Relaxed structures from a DFT study of perovskite SrTiO3 with 4 Ba for Sr in 8 formula units; one quasi-random cell, (001) film at +1% biaxial strain

They can include metastable forms, forms that only their symmetry keeps from distorting, and reference structures, such as a clean host or a free molecule. Many lattices were held, and may come from another functional. Learned potentials proposed many of the starting structures, and made any amorphous part.

A crystal, started in the perovskite structure (BaSrTi2O6), relaxed in PBEsol while clamped as a (001) film:
{"group": "Ama2", "cell": {"a": 7.804, "b": 11.258, "c": 11.258}, "sites": [["Ba", "4b", 0.25, 0.0002, 0.4967], ["Ba", "4b", 0.25, 0.2498, 0.2472], ["O", "4b", 0.25, 0.0001, 0.2522], ["O", "4b", 0.25, 0.0007, 0.759], ["O", "4b", 0.25, 0.2457, 0.0051], ["O", "4b", 0.25, 0.253, 0.506], ["O", "8c", 0.0013, 0.1231, 0.8822], ["O", "8c", 0.0032, 0.3704, 0.8781], ["O", "8c", 0.0034, 0.1248, 0.6323], ["O", "8c", 0.0039, 0.3775, 0.6281], ["Sr", "4b", 0.25, 0.2509, 0.7423], ["Sr", "4b", 0.25, 0.4997, 0.4935], ["Ti", "4a", 0, 0, 0.2387], ["Ti", "4a", 0, 0, 0.7436], ["Ti", "8c", 0.0008, 0.2472, 0.991]]}

A crystal, started in the perovskite structure (BaSrTi2O6), relaxed in r2SCAN+rVV10 while clamped as a (001) film:
{"group": "Ama2", "cell": {"a": 7.824, "b": 11.284, "c": 11.284}, "sites": [["Ba", "4b", 0.25, 0.0002, 0.497], ["Ba", "4b", 0.25, 0.2499, 0.2475], ["O", "4b", 0.25, 0.0009, 0.7589], ["O", "4b", 0.25, 0.2455, 0.0043], ["O", "4b", 0.25, 0.2535, 0.5058], ["O", "4b", 0.25, 0.4996, 0.7513], ["O", "8c", 0.0015, 0.1233, 0.8823], ["O", "8c", 0.0033, 0.3699, 0.8779], ["O", "8c", 0.0035, 0.1246, 0.6325], ["O", "8c", 0.0037, 0.3779, 0.6277], ["Sr", "4b", 0.25, 0.2506, 0.7434], ["Sr", "4b", 0.25, 0.4997, 0.4944], ["Ti", "4a", 0, 0, 0.2384], ["Ti", "4a", 0, 0, 0.7438], ["Ti", "8c", 0.0007, 0.2469, 0.991]]}

A crystal, started in the perovskite structure (BaSrTi2O6), relaxed in LDA while clamped as a (001) film:
{"group": "Ama2", "cell": {"a": 7.743, "b": 11.144, "c": 11.144}, "sites": [["Ba", "4b", 0.25, 0.0001, 0.4974], ["Ba", "4b", 0.25, 0.2498, 0.2478], ["O", "4b", 0.25, 0.001, 0.7584], ["O", "4b", 0.25, 0.2456, 0.0041], ["O", "4b", 0.25, 0.2531, 0.5054], ["O", "4b", 0.25, 0.4998, 0.7512], ["O", "8c", 0.0013, 0.1228, 0.8813], ["O", "8c", 0.0033, 0.3711, 0.877], ["O", "8c", 0.0033, 0.1255, 0.6313], ["O", "8c", 0.0038, 0.3772, 0.6271], ["Sr", "4b", 0.25, 0.2508, 0.7437], ["Sr", "4b", 0.25, 0.4998, 0.4948], ["Ti", "4a", 0, 0, 0.2405], ["Ti", "4a", 0, 0, 0.7453], ["Ti", "8c", 0.0006, 0.2473, 0.9928]]}
